Relaxed structures: amorphous SiO2/HfO2 with an oxide layer of 75% Ga and 25% Mg

Each slab has the added oxide between SiO2 below and HfO2 above. Learned potentials melted, quenched and relaxed it. DFT then relaxed only its middle, for up to 12 steps.

A slab (Ga6Hf24Mg2O107Si24), relaxed in r2SCAN:
163
Lattice="10.5 0 0 0 10.5 0 0 0 28" pbc="T T F"
O 8.869 8.301 5.104
O 10.175 5.834 5.226
O 0.759 0.532 5.362
O 0.396 3.266 5.407
O 6.502 7.397 5.352
O 6.655 10.052 5.355
O 6.299 2.237 5.491
O 8.28 4 5.506
O 0.887 8.255 5.666
Si 7.415 8.677 5.749
Si 10.03 7.358 5.792
Si 9.808 4.388 5.9
O 5.803 4.938 5.904
Si 6.811 3.659 6.098
Si 0.844 1.93 6.212
Si 6.358 0.833 6.336
Si 0.954 9.727 6.348
Si 6.037 6.415 6.547
O 2.39 1.992 6.775
O 2.43 9.941 7.016
O 4.859 0.7 7.052
O 7.738 0.859 7.234
O 4.779 7.23 7.189
O 10.222 1.77 7.412
O 9.678 7.114 7.356
O 7.6 8.695 7.391
O 10.159 9.803 7.37
Si 3.263 0.778 7.486
O 9.866 4.404 7.515
O 6.827 3.411 7.694
O 7.197 6.24 7.706
Si 9.21 0.554 7.881
Si 8.287 7.394 8.124
O 2.878 5.903 8.256
O 4.265 3.652 8.513
Si 3.914 7.117 8.532
O 1.647 3.738 8.571
Si 5.747 4.336 8.816
Si 0.148 4.176 8.882
O 3.002 0.799 9.095
Si 2.972 4.506 9.125
O 5.157 5.891 9.166
O 3.753 8.387 9.428
O 9.124 0.415 9.458
O 0.041 5.583 9.719
O 8.576 7.433 9.701
O 10.076 3.126 9.973
O 6.558 4.085 10.219
Si 2.359 0.399 10.516
Si 9.491 6.43 10.595
O 1.339 9.588 10.594
O 2.781 4.715 10.693
Si 8.637 0.311 10.988
O 1.529 1.65 11.112
O 7.105 0.447 11.171
Ga 3.946 8.589 11.194
Si 0.143 2.466 11.322
O 8.519 5.461 11.431
Si 6.968 4.922 11.54
O 0.107 7.253 11.506
O 3.642 10.449 11.45
O 9.343 9.47 11.603
Si 0.341 8.899 11.709
O 9.425 1.502 11.816
Mg 1.762 5.749 11.904
O 6.043 6.195 11.896
Mg 5.551 0.315 12.094
O 2.922 7.404 12.11
O 5.479 8.726 12.219
O 0.238 3.403 12.657
O 6.909 3.897 12.792
Si 6.057 7.386 13.011
O 0.998 9.078 13.161
O 5.292 1.838 13.539
O 7.535 7.582 13.573
Ga 9.65 2.519 13.899
Si 6.46 2.917 13.984
O 1.657 6.016 14.029
Hf 3.078 7.563 14.057
O 4.943 7.024 14.156
O 7.869 2.107 14.335
O 9.993 0.772 14.445
O 3.309 9.459 14.572
O 6.42 10.239 14.714
Hf 4.581 0.439 14.941
O 2.264 1.2 14.852
Hf 1.063 10.038 14.939
Ga 8.187 0.206 15.042
Ga 8.4 7.518 15.131
O 9.724 6.234 15.2
O 6.038 3.684 15.338
Si 0.784 6.47 15.327
Ga 1.661 2.8 15.387
O 10.384 3.373 15.439
O 2.95 4.028 15.391
O 9.39 9.097 15.422
O 1.452 7.943 15.595
O 7.492 7.385 16.666
O 4.546 0.718 16.798
O 1.121 5.731 16.838
O 8.289 0.316 16.934
O 0.761 10.47 16.99
O 4.554 5.829 17.073
Hf 6.115 4.327 17.219
Hf 9.934 4.246 17.343
Hf 2.972 4.532 17.271
O 8.083 4.879 17.267
Ga 9.634 9.54 17.322
O 1.523 2.967 17.484
O 4.338 3.346 18.03
O 6.64 2.603 18.074
O 9.822 7.955 18.245
O 9.648 2.608 18.392
Hf 0.976 1.297 18.53
Hf 7.878 6.827 18.459
O 2.812 8.006 18.502
Hf 8.01 1.325 18.628
Hf 4.712 1.44 18.58
Hf 1.141 6.989 18.691
Hf 4.615 7.076 18.711
O 6.283 8.02 18.846
O 6.258 5.479 19.044
O 10.005 5.475 19.01
O 9.789 0.135 19.111
O 2.813 0.67 19.057
O 2.631 5.496 19.1
O 6.298 0.309 19.155
O 4.541 1.446 20.73
O 8.046 1.45 20.735
O 1.037 1.451 20.731
O 1.041 6.701 20.743
O 4.543 6.696 20.74
O 8.048 6.699 20.739
O 1.044 4.174 20.939
O 4.541 4.17 20.929
O 8.046 4.173 20.934
O 1.045 9.421 20.931
O 4.546 9.419 20.925
O 8.049 9.421 20.928
Hf 2.795 0.036 21.211
Hf 6.297 0.037 21.214
Hf 9.796 0.04 21.217
Hf 2.794 5.288 21.226
Hf 6.293 5.287 21.22
Hf 9.795 5.29 21.227
Hf 1.043 2.698 22.321
Hf 4.542 2.699 22.316
Hf 8.043 2.701 22.321
Hf 1.046 7.955 22.326
Hf 4.547 7.952 22.321
Hf 8.048 7.953 22.321
O 2.791 1.405 22.682
O 6.293 1.406 22.687
O 9.793 1.408 22.692
O 6.29 3.847 22.744
O 2.795 6.66 22.697
O 6.298 6.657 22.692
O 9.795 6.66 22.701
O 2.799 9.102 22.744
O 6.297 9.099 22.742
O 9.797 9.104 22.749
O 2.795 3.847 22.754
O 9.793 3.849 22.753

A slab (Ga6Hf24Mg2O107Si24), relaxed in r2SCAN:
163
Lattice="10.5 0 0 0 10.5 0 0 0 28" pbc="T T F"
O 4.819 0.511 5.087
O 5.513 8.206 5.239
O 2.461 5.691 5.251
O 10.147 10.12 5.327
O 2.208 0.648 5.415
O 3.628 3.132 5.441
O 5.112 5.533 5.428
O 7.657 6.452 5.393
O 1.726 8.403 5.354
O 7.354 10.024 5.355
O 10.402 6.494 5.621
Si 5.764 9.775 5.683
Si 3.611 1.467 5.764
Si 6.106 6.777 5.831
Si 1.202 9.896 5.834
Si 3.704 4.766 5.854
Si 1.471 6.856 5.889
Si 8.765 9.824 6.172
Si 8.962 6.721 6.363
O 8.879 8.307 6.768
O 5.441 9.821 7.29
O 8.666 0.412 7.362
O 3.866 1.414 7.364
O 6.324 6.992 7.437
O 1.096 9.805 7.438
O 8.414 3.063 7.509
O 3.632 4.993 7.474
O 1.766 6.825 7.498
O 8.94 5.704 7.643
Si 5.03 0.634 8.181
O 6.371 1.542 8.231
Si 7.987 1.631 8.159
Si 3.048 6.274 8.319
Si 8.961 4.293 8.439
O 4.09 7.516 8.517
O 0.04 3.918 8.8
Si 5.638 7.372 8.904
Si 1.223 10.118 9.036
O 0.995 1.259 9.212
O 8.663 1.562 9.639
O 4.617 0.521 9.707
Si 0.937 2.829 9.686
O 7.943 4.357 9.701
O 2.417 5.834 9.716
O 2.631 9.549 9.69
O 0.032 9.319 9.805
O 2.475 3.252 9.91
O 6.049 6.153 9.855
O 5.538 8.702 9.898
O 5.271 3.654 10.083
Si 4.16 9.588 10.309
Si 6.508 4.702 10.424
Si 3.837 3.389 10.843
Si 9.291 1.704 11.105
O 0.024 2.844 11.129
Si 2.723 5.981 11.284
O 3.522 7.36 11.437
Si 10.084 9.283 11.387
O 8.588 8.591 11.607
O 9.88 0.37 11.743
O 3.796 2.139 11.81
O 3.633 4.726 11.758
O 6.789 4.788 11.983
O 4.272 9.81 11.965
O 8.099 2.113 12.096
O 1.36 5.866 12.168
O 0.653 8.715 12.368
O 6.897 10.28 12.748
Ga 4.523 8.068 12.758
Si 7.535 8.749 12.846
Ga 4.586 0.976 12.889
O 6.282 7.752 12.862
Si 7.425 1.215 13.285
Hf 0.228 4.529 13.277
O 6.106 2.143 13.538
Ga 7.089 4.056 13.571
Mg 1.327 7.491 13.552
O 8.961 3.817 13.919
O 3.278 7.806 14.111
O 1.649 3.655 14.202
O 10.392 6.196 14.281
O 8.39 8.627 14.262
O 3.673 0.996 14.433
O 8.323 1.013 14.574
O 6.377 4.9 14.96
Hf 3.138 2.686 15.153
Ga 9.266 7.243 15.25
Ga 9.383 10.134 15.422
Mg 9.192 2.639 15.559
O 0.055 8.534 15.663
O 5.623 9.083 15.667
O 10.46 1.091 15.772
Hf 3.922 8.194 15.935
O 4.479 3.447 16.419
O 8.118 6.868 16.672
O 2.316 2.268 16.838
O 7.626 3.196 16.797
O 2.741 9.532 16.8
Hf 6.1 4.595 16.874
O 8.246 9.742 16.929
O 10.425 3.532 16.977
O 5.39 6.625 16.958
O 2.748 6.846 16.983
Hf 6.686 8.344 17.159
Ga 0.817 1.328 17.406
O 0.176 6.18 17.425
Hf 1.035 8.163 17.517
O 0.485 10.046 17.894
Si 0.481 4.655 17.988
O 4.814 8.562 18.302
O 4.637 1.256 18.405
Hf 3.541 2.908 18.446
O 9.933 1.564 18.636
Hf 8.491 2.959 18.594
O 4.581 4.714 18.608
Hf 3.912 6.634 18.593
Hf 3.511 10.178 18.609
Hf 8.849 6.466 18.655
Hf 9.102 10.164 18.724
O 1.917 4.49 18.753
O 7.317 4.868 18.848
O 9.945 8.149 18.859
O 7.401 8.114 19.049
O 7.534 1.214 19.105
O 2.153 1.264 19.065
O 9.827 4.655 19.149
O 2.332 8.186 19.12
O 3.293 2.977 20.685
O 8.545 2.977 20.703
O 3.288 6.476 20.685
O 8.54 6.481 20.703
O 3.294 9.99 20.686
O 8.549 9.987 20.703
O 0.763 2.977 20.89
O 6.019 2.979 20.895
O 0.76 6.476 20.886
O 6.015 6.481 20.889
O 0.766 9.979 20.891
O 6.02 9.982 20.894
Hf 1.88 1.229 21.172
Hf 7.135 1.23 21.189
Hf 1.876 4.727 21.169
Hf 7.13 4.73 21.185
Hf 1.875 8.228 21.168
Hf 7.13 8.23 21.186
Hf 4.54 2.979 22.276
Hf 9.797 2.975 22.286
Hf 4.538 6.479 22.273
Hf 9.794 6.475 22.285
Hf 4.543 9.982 22.274
Hf 9.799 9.977 22.286
O 3.249 1.234 22.647
O 3.245 4.73 22.642
O 3.246 8.231 22.637
O 0.446 1.226 22.706
O 5.689 1.229 22.708
O 8.503 1.229 22.665
O 0.442 4.726 22.704
O 5.685 4.732 22.703
O 8.499 4.728 22.659
O 0.442 8.223 22.701
O 5.685 8.229 22.705
O 8.5 8.23 22.659

A slab (Ga6Hf24Mg2O107Si24), relaxed in r2SCAN:
163
Lattice="10.5 0 0 0 10.5 0 0 0 28" pbc="T T F"
O 3.032 5.545 5.014
O 1.016 7.548 5.048
O 3.666 2.724 5.091
O 10.329 9.98 5.239
O 8.821 7.913 5.315
O 6.169 8.656 5.439
O 4.324 0.111 5.475
O 1.853 0.997 5.622
O 9.912 2.078 5.735
O 6.963 6.157 5.679
Si 2.386 6.914 5.696
O 3.54 8.05 5.676
Si 10.304 8.427 5.717
Si 3.625 4.202 5.78
Si 3.38 1.358 5.942
Si 7.364 7.682 5.982
Si 4.714 9.126 6.02
Si 0.332 0.782 6.058
O 5.187 4.408 6.148
O 7.902 3.769 6.167
O 10.488 4.592 6.459
Si 6.7 4.818 6.525
Si 9.413 3.357 6.603
O 2.556 3.998 7.004
O 1.871 6.428 7.18
O 10.494 8.426 7.348
Si 1.29 4.928 7.415
O 3.558 1.579 7.549
O 7.48 7.823 7.582
O 4.841 9.188 7.621
O 0.295 0.471 7.661
O 6.757 5.049 8.136
O 9.469 2.91 8.163
Si 10.331 9.633 8.437
O 4.723 3.605 8.763
O 8.761 9.842 8.777
O 0.914 4.515 8.939
Si 4.173 2.081 8.954
Si 7.741 8.591 8.983
Si 4.984 9.745 9.138
O 5.22 0.859 9.275
Si 5.68 4.766 9.283
Si 9.994 3.84 9.405
O 9.013 5.095 9.74
O 6.359 9.054 9.682
O 0.866 9.418 9.687
O 4.897 6.031 9.78
O 8.666 7.682 9.961
O 3.623 9.39 9.966
O 3.109 2.095 10.189
O 2.087 7.212 10.43
Si 2.188 8.759 10.421
O 6.446 4.003 10.545
Mg 3.209 5.765 10.643
O 10.062 3.006 10.792
Si 8.823 6.315 10.768
O 9.882 0.499 11.517
O 2.552 4.296 11.625
O 7.449 6.198 11.63
Si 2.827 2.755 11.657
Si 6.515 4.911 11.842
O 10.027 6.338 11.871
Si 10.419 1.948 11.956
O 1.956 9.288 12.059
O 1.51 1.966 12.293
O 5.071 5.355 12.417
Ga 0.179 9.742 12.474
O 4.096 2.425 12.673
O 7.25 4.054 13.022
O 6.481 1.185 13.223
O 4.085 7.643 13.211
O 9.671 2.27 13.448
Si 9.962 6.835 13.404
O 9.68 8.457 13.382
Si 4.942 1.426 13.648
Ga 7.805 2.318 13.616
Ga 3.142 9.127 13.583
Si 4.617 6.242 13.675
O 4.112 0.089 13.883
O 0.572 10.496 14.145
O 9.013 5.937 14.321
O 0.802 6.892 14.331
O 3.536 5.371 14.538
O 6.048 6.366 14.551
Ga 7.615 4.94 14.67
O 2 3.267 15.012
O 4.997 2.321 15.106
Mg 1.524 5.273 15.055
Ga 3.741 3.65 15.224
Hf 0.729 1.745 15.3
O 7.585 3.1 15.274
O 2.413 8.774 15.281
Hf 0.249 8.854 15.392
O 8.933 8.478 16.107
O 10.173 3.029 16.266
Ga 6.046 6.789 16.336
O 0.27 0.109 16.535
O 7.121 5.233 16.525
Hf 6.293 3.222 16.825
O 4.463 4.146 16.902
O 4.322 6.827 16.899
O 4.515 9.717 16.941
O 1.076 5.364 17.016
Hf 3.058 8.408 17.175
O 7.959 0.364 17.277
O 1.824 1.857 17.392
O 0.978 8.242 17.366
O 6.875 7.354 17.847
Hf 8.226 8.894 17.84
Hf 0.699 3.477 17.89
O 7.922 3.385 18.047
O 5.876 1.862 18.248
Hf 0.847 0.319 18.419
Hf 4.745 0.271 18.526
Hf 4.082 5.471 18.498
Hf 7.961 5.519 18.489
Hf 0.736 6.553 18.58
O 9.284 7.142 18.566
Hf 8.127 1.514 18.76
O 10.107 1.938 18.83
O 2.744 7.039 18.796
O 2.715 9.934 18.88
O 2.534 4.321 19.022
O 9.883 4.724 19.013
O 6.03 4.848 19.003
O 6.284 9.735 19.091
O 9.637 9.814 19.073
O 0.916 0.523 20.669
O 4.423 0.525 20.664
O 7.926 0.519 20.673
O 0.912 5.771 20.669
O 4.422 5.77 20.665
O 7.918 5.769 20.669
O 4.425 8.5 20.849
O 0.916 3.246 20.858
O 4.419 3.249 20.858
O 7.917 3.242 20.858
O 0.921 8.498 20.86
O 7.927 8.495 20.86
Hf 2.674 9.617 21.147
Hf 6.177 9.618 21.147
Hf 2.667 4.366 21.151
Hf 6.171 4.366 21.152
Hf 9.666 4.365 21.151
Hf 9.673 9.618 21.158
Hf 0.919 1.781 22.25
Hf 4.421 1.783 22.247
Hf 0.917 7.032 22.249
Hf 4.42 7.035 22.242
Hf 7.919 1.781 22.253
Hf 7.92 7.03 22.251
O 2.675 0.493 22.614
O 6.171 0.494 22.616
O 9.674 0.493 22.63
O 2.668 5.746 22.615
O 6.171 5.744 22.621
O 9.668 5.741 22.621
O 2.668 2.934 22.678
O 6.168 2.935 22.682
O 9.667 2.933 22.678
O 2.674 8.185 22.672
O 6.168 8.185 22.672
O 9.671 8.183 22.685

A slab (Ga6Hf24Mg2O107Si24), relaxed in r2SCAN:
163
Lattice="10.5 0 0 0 10.5 0 0 0 29" pbc="T T F"
O 9.397 2.346 5.459
O 0.727 4.237 5.492
O 8.346 4.826 5.466
O 1.41 1.772 5.928
Si 9.644 3.925 5.861
O 10.32 10.194 5.95
O 3.377 3.662 6.136
O 6.551 6.678 6.072
Si 10.37 1.303 6.245
Si 1.814 3.294 6.339
O 2.364 9.515 6.454
Si 7.235 5.285 6.582
O 6.019 4.172 6.727
O 4.699 8.564 6.678
Si 0.819 9.331 6.904
O 4.219 6.012 6.997
Si 4.443 4.417 7.12
Si 5.361 7.169 7.064
O 0.429 7.787 7.233
O 9.6 4.135 7.447
Si 3.451 9.07 7.582
O 9.992 1.498 7.826
O 1.483 3.366 7.937
O 7.773 5.666 8.092
O 2.749 7.837 8.419
O 0.869 9.965 8.405
O 4.112 3.984 8.645
Si 0.24 4.218 8.566
Si 1.226 7.245 8.581
O 5.928 7.349 8.592
O 4.053 10.207 8.585
O 0.948 5.666 8.678
Si 10.428 0.563 9.08
Si 7.206 6.638 9.263
O 8.336 7.675 9.781
O 9.999 4.012 9.919
O 0.508 7.835 9.914
O 9.421 10.027 9.917
O 4.479 1.712 10.033
Si 4.517 0.095 10.073
Si 3.916 3.235 10.06
O 0.688 1.412 10.238
Si 9.617 8.471 10.416
O 2.371 3.299 10.607
O 6.561 5.934 10.56
O 5.988 10.093 10.633
O 8.537 2.039 10.782
Si 9.155 3.416 11.142
O 3.397 10.012 11.069
O 4.79 3.972 11.165
Si 1.282 2.391 11.373
Mg 7.153 1.038 11.552
O 8.286 4.583 11.791
O 9.621 8.276 12.036
Si 7.072 5.621 12.072
Ga 6.428 8.805 12.082
O 0.053 3.304 12.151
O 1.881 1.611 12.63
O 6.365 2.328 12.646
Si 5.327 3.49 12.628
O 7.451 7.178 12.583
Si 3.545 9.389 12.558
O 4.816 8.408 12.708
O 2.204 8.526 12.768
O 7.465 10.083 12.867
O 6.008 4.941 13.082
O 1.564 5.876 13.055
Si 9.104 7.471 13.382
O 3.997 2.974 13.457
O 3.744 0.157 13.58
Ga 0.216 4.774 13.567
Si 3.09 1.642 13.711
O 9.265 5.889 13.693
Si 1.763 7.314 13.739
O 0.267 7.8 14.319
O 8.459 8.337 14.659
Ga 7.653 10.127 14.67
O 2.84 7.257 14.961
O 0.513 3.855 15.086
O 2.564 1.842 15.227
O 6.434 0.808 15.318
O 8.129 2.964 15.734
Si 6.739 2.197 16.075
O 5.39 3.1 16.065
Hf 10.041 8.614 16.105
O 1.326 9.702 16.133
O 8.849 10.332 16.098
Ga 9.874 3.122 16.215
Ga 3.645 2.728 16.314
Ga 2.551 8.231 16.413
O 1.024 7.318 17.173
O 3.232 4.179 17.491
O 9.149 7.414 17.549
O 10.331 1.897 17.593
O 6.938 1.728 17.696
O 10.174 4.63 17.654
O 3.365 9.371 17.671
O 3.313 1.494 17.794
O 3.404 6.715 17.811
O 6.756 4.357 17.934
O 6.569 6.794 17.903
Hf 1.607 0.117 17.981
Hf 1.598 5.51 17.994
O 6.671 9.658 17.957
Hf 8.37 0.154 18.146
O 10.226 9.738 18.053
Hf 5.032 5.452 18.19
Hf 8.342 5.6 18.186
Mg 4.952 0.099 18.307
Hf 10.209 8.115 19.327
Hf 3.25 2.76 19.398
Hf 6.747 2.881 19.388
Hf 10.265 2.927 19.374
O 1.535 3.975 19.43
Hf 3.316 8.078 19.409
Hf 6.691 8.197 19.375
O 1.59 9.197 19.495
O 4.897 3.972 19.558
O 8.552 3.993 19.579
O 1.472 1.427 19.738
O 1.388 6.602 19.718
O 4.927 9.161 19.739
O 8.475 9.21 19.683
O 5.043 1.48 19.798
O 8.515 1.464 19.759
O 4.947 6.605 19.858
O 8.542 6.649 19.86
O 3.239 2.544 21.468
O 6.739 2.546 21.469
O 10.233 2.548 21.47
O 3.238 7.795 21.48
O 6.74 7.798 21.481
O 10.232 7.799 21.482
O 3.24 0.017 21.665
O 6.742 0.017 21.669
O 10.24 0.019 21.669
O 3.241 5.27 21.672
O 6.743 5.271 21.673
O 10.241 5.272 21.676
Hf 1.49 1.133 21.951
Hf 4.992 1.132 21.951
Hf 8.49 1.135 21.954
Hf 1.491 6.385 21.965
Hf 4.993 6.384 21.965
Hf 8.491 6.388 21.968
Hf 3.241 3.795 23.054
Hf 6.742 3.794 23.056
Hf 10.241 3.796 23.057
Hf 6.741 9.05 23.063
Hf 3.241 9.051 23.06
Hf 10.24 9.052 23.064
O 1.49 2.502 23.422
O 4.991 2.501 23.423
O 8.489 2.502 23.429
O 1.488 7.756 23.435
O 4.99 7.755 23.437
O 8.488 7.756 23.443
O 1.494 4.943 23.488
O 4.991 4.941 23.487
O 8.492 4.944 23.489
O 1.492 10.198 23.482
O 4.99 10.197 23.483
O 8.491 10.199 23.485

A slab (Ga6Hf24Mg2O107Si24), relaxed in r2SCAN:
163
Lattice="10.5 0 0 0 10.5 0 0 0 29" pbc="T T F"
O 9.19 0.723 5.474
O 6.332 1.3 5.453
O 3.861 0.31 5.617
O 1.359 10.039 5.7
O 3.289 8.157 5.88
O 3.444 5.372 6.033
Si 7.74 1.018 6.228
Si 10.483 0.13 6.345
Si 4.929 1.329 6.307
Si 2.856 9.693 6.263
O 4.402 2.863 6.387
Si 3.821 6.833 6.659
O 5.456 6.79 6.676
O 7.414 4.981 6.946
O 1.947 3.514 7.032
Si 3.469 4.04 6.982
O 8.003 7.577 7.042
O 7.447 10.14 7.009
O 0.426 1.409 7.215
O 7.867 2.301 7.214
O 9.841 3.925 7.18
O 9.927 9.384 7.218
Si 6.879 6.454 7.371
Si 0.567 2.962 7.606
Si 8.284 3.799 7.642
Si 8.409 9.022 7.647
O 5.157 0.792 7.841
O 3.045 9.826 7.893
O 3.082 6.84 8.138
O 3.98 4.497 8.488
O 5.314 8.679 8.661
Si 4.472 10.071 8.666
O 6.716 6.516 8.99
O 0.556 2.949 9.225
O 8.104 3.951 9.234
O 8.279 9.181 9.239
Si 3.471 5.812 9.344
Si 5.764 7.566 9.779
O 4.296 10.375 10.236
O 4.532 6.632 10.285
O 2.309 5.384 10.368
O 2.479 1.623 10.458
Si 1.005 2.238 10.591
Si 7.571 3.953 10.733
Si 7.95 9.144 10.806
O 10.41 1.105 11.008
O 5.986 3.769 11.011
O 6.565 8.297 10.982
O 7.831 0.192 11.246
Si 3.579 0.817 11.347
O 8.389 2.719 11.365
O 7.946 5.301 11.547
O 10.486 5.779 11.499
Si 8.95 1.256 11.711
O 1.101 3.403 11.728
Si 1.413 5.023 11.663
O 9.143 8.523 11.687
O 4.711 1.771 11.989
Si 5.468 3.13 12.429
O 2.823 0.018 12.517
Si 9.231 5.508 12.492
O 1.964 5.314 13.138
Si 9.545 8.247 13.242
O 9.119 1.248 13.314
O 4.379 4.026 13.277
O 9.518 4.21 13.412
O 0.643 8.365 13.42
O 6.669 2.994 13.498
O 9.011 6.729 13.537
Mg 3.74 5.94 13.814
O 3.566 7.95 13.833
Ga 8.377 2.86 14.024
Hf 2.168 9.418 14.008
Mg 0.87 3.968 14.253
O 8.821 9.203 14.291
O 4.63 1.26 14.827
Ga 4.106 3.026 14.866
O 5.655 6.734 14.973
O 0.881 0.293 15.133
O 2.296 2.894 15.152
Hf 9.237 0.294 15.35
O 7.297 0.914 15.448
O 9.476 2.515 15.467
Ga 4.453 8.089 15.483
O 3.055 5.851 15.74
Si 5.755 0.662 15.825
O 0.188 4.958 15.863
Ga 7.041 6.239 15.944
O 2.866 9.127 15.95
O 5.013 4.161 16.055
O 5.577 9.538 16.097
Ga 1.708 1.541 16.239
O 7.744 4.614 16.289
Ga 1.397 6.148 16.384
Hf 9.584 3.804 17.134
O 9.397 9.761 17.091
O 5.46 1.494 17.226
O 7.407 7.375 17.362
O 1.011 7.592 17.414
O 0.509 2.352 17.475
Hf 6.242 3.422 17.528
Hf 3.982 5.356 17.522
O 4.324 7.49 17.472
O 2.669 0.835 17.662
O 8.05 2.576 17.75
Hf 2.699 9.079 17.959
Hf 5.946 8.843 18.134
O 2.063 5.309 18.183
O 4.245 3.516 18.326
O 6.183 5.237 18.475
O 9.517 5.384 18.628
Si 9.88 9.386 18.575
O 7.144 10.263 18.55
O 0.966 9.857 18.659
O 4.35 9.914 18.846
Hf 4.198 1.567 19.028
Hf 7.71 6.371 19.13
Hf 0.863 6.551 19.21
Hf 0.781 1.383 19.255
Hf 7.926 1.351 19.329
O 9.608 7.951 19.4
O 9.503 0.076 19.617
O 6.123 2.363 19.635
O 9.678 2.572 19.747
O 2.361 7.809 19.655
O 6.36 7.763 19.737
O 2.482 2.297 19.795
O 0.832 1.307 21.36
O 4.329 1.308 21.362
O 7.831 1.307 21.361
O 0.832 6.558 21.364
O 4.33 6.557 21.365
O 7.828 6.559 21.365
O 0.829 3.829 21.553
O 4.33 3.829 21.557
O 7.83 3.829 21.555
O 0.83 9.079 21.555
O 4.333 9.082 21.554
O 7.829 9.079 21.558
Hf 2.579 2.711 21.846
Hf 6.08 2.712 21.846
Hf 9.58 2.711 21.845
Hf 2.581 7.962 21.848
Hf 9.58 7.961 21.849
Hf 6.079 7.96 21.851
Hf 0.831 0.046 22.942
Hf 4.332 0.046 22.943
Hf 7.831 0.045 22.944
Hf 0.831 5.295 22.943
Hf 4.329 5.295 22.946
Hf 7.83 5.295 22.944
O 2.579 1.335 23.318
O 6.081 1.329 23.313
O 9.58 1.331 23.314
O 2.58 6.586 23.321
O 6.077 6.581 23.32
O 9.58 6.582 23.318
O 2.577 4.144 23.372
O 6.081 4.14 23.375
O 9.581 4.142 23.373
O 2.581 9.396 23.371
O 6.079 9.389 23.38
O 9.581 9.392 23.376

A slab (Ga6Hf24Mg2O107Si24), relaxed in r2SCAN:
163
Lattice="10.5 0 0 0 10.5 0 0 0 28" pbc="T T F"
O 3.067 4.83 5.049
O 4.667 7.1 5.117
O 5.625 4.54 5.169
O 2.52 8.545 5.244
O 5.421 1.825 5.429
O 1.335 2.779 5.458
O 0.708 10.421 5.501
Si 4.436 5.567 5.563
O 0.04 7.7 5.579
O 4.965 9.688 5.561
O 9.241 5.176 5.689
O 7.597 3.036 5.928
Si 4.02 8.399 5.853
O 3.071 0.876 5.95
Si 5.995 3.208 6.034
Si 1.106 8.886 5.961
Si 1.522 1.25 6.064
Si 2.011 4.146 6.091
Si 4.64 0.647 6.195
Si 10.241 6.297 6.357
O 1.077 5.396 6.545
Si 8.636 4.002 6.659
O 4.352 5.691 7.184
O 9.753 3.099 7.4
O 2.792 3.655 7.444
O 3.855 8.33 7.483
O 1.115 1.322 7.609
O 5.402 3.393 7.558
O 1.316 8.785 7.588
O 5.012 0.699 7.779
O 7.817 4.798 7.815
O 9.558 6.74 7.776
Si 4.153 4.334 8.043
Si 10.461 2.067 8.417
Si 2.661 8.774 8.505
Si 8.626 5.834 8.744
O 3.017 10.214 9.145
O 9.605 0.941 9.172
Si 4.38 0.584 9.271
O 7.439 6.793 9.327
O 0.747 2.944 9.522
O 3.959 4.934 9.506
O 2.378 7.771 9.74
O 4.011 2.055 9.916
O 9.347 5.087 10.009
O 5.319 10.358 10.345
O 7.77 0.45 10.779
Si 9.342 0.689 10.764
Si 6.973 6.949 10.855
Si 4.137 5.45 11.003
Si 0.67 2.88 11.121
O 5.558 6.161 11.191
O 0.318 6.806 11.232
Si 1.786 7.452 11.209
O 6.788 8.476 11.251
Si 3.61 2.478 11.437
O 10.159 9.956 11.399
Si 6.551 10.074 11.359
O 9.851 2.04 11.547
Si 9.799 5.543 11.582
O 2.037 2.211 11.702
O 0.667 4.392 11.674
O 2.922 6.33 11.736
O 3.84 4.073 11.805
O 8.15 6.332 11.783
O 1.719 8.689 12.248
O 4.529 1.726 12.507
Si 0.269 9.3 12.779
O 6.469 10.441 12.898
Mg 2.014 4.878 13.165
O 9.61 5.246 13.256
O 9.786 8.151 13.371
Mg 8.409 6.824 13.676
Si 4.849 2.345 13.986
O 6.181 3.27 14.024
O 4.587 8.649 14.125
O 0.269 10.249 14.088
O 3.595 3.383 14.261
O 0.944 3.854 14.604
O 1.988 6.431 14.587
Ga 3.62 7.314 14.68
Hf 6.19 9.642 14.692
O 7.609 8.203 14.826
Ga 9.325 9.295 14.932
O 4.921 1.113 15.044
Ga 9.684 4.35 14.99
Ga 6.233 4.736 15.052
O 4.851 5.968 15.124
O 7.962 5.448 15.212
O 8.078 0.141 15.425
Ga 2.391 3.493 15.57
O 9.287 3.003 16.284
O 9.932 7.963 16.385
O 10.167 5.34 16.648
Hf 1.291 6.583 16.562
O 3.2 7.532 16.653
O 5.773 9.745 16.743
O 2.784 2.208 16.781
O 2.744 4.905 16.826
O 5.984 4.503 16.877
O 10.245 0.211 16.997
Hf 8.425 1.296 16.998
Hf 8.357 6.559 17.022
O 2.845 10.258 16.98
Hf 4.598 0.962 17.128
O 6.457 7.148 17.131
O 6.479 1.828 17.151
Hf 4.705 6.186 17.279
Ga 1.402 0.933 17.449
O 1.185 7.825 18.208
Hf 9.9 3.892 18.311
Hf 10.003 9.138 18.324
O 0.98 2.529 18.398
Hf 6.398 8.837 18.405
Hf 2.986 8.877 18.418
Hf 6.38 3.388 18.466
Hf 2.773 3.661 18.503
O 8.362 7.923 18.515
O 4.52 2.476 18.585
O 8.252 5.218 18.604
O 8.322 2.637 18.686
O 4.655 7.72 18.73
O 8.152 10.369 18.664
O 1.151 5.043 18.88
O 4.528 5.002 18.9
O 4.682 10.287 18.894
O 1.242 10.265 18.963
O 2.909 3.94 20.514
O 6.409 3.941 20.512
O 9.912 3.942 20.512
O 2.909 9.19 20.512
O 6.411 9.191 20.509
O 9.911 9.192 20.511
O 2.912 1.218 20.706
O 6.411 1.217 20.705
O 9.912 1.218 20.705
O 2.911 6.466 20.709
O 6.412 6.467 20.705
O 9.912 6.468 20.706
Hf 1.161 0.105 20.995
Hf 4.66 0.104 20.994
Hf 8.162 0.105 20.994
Hf 1.16 5.354 20.997
Hf 4.661 5.354 20.997
Hf 8.162 5.354 20.996
Hf 2.912 2.689 22.096
Hf 6.411 2.689 22.095
Hf 9.912 2.69 22.095
Hf 2.912 7.94 22.096
Hf 6.412 7.94 22.093
Hf 9.912 7.941 22.095
O 1.162 1.542 22.52
O 4.661 1.544 22.52
O 8.161 1.542 22.519
O 1.158 3.984 22.472
O 4.661 3.986 22.471
O 8.161 3.983 22.468
O 1.161 6.793 22.521
O 4.663 6.795 22.519
O 8.161 6.793 22.52
O 1.159 9.235 22.469
O 4.662 9.235 22.468
O 8.159 9.234 22.466
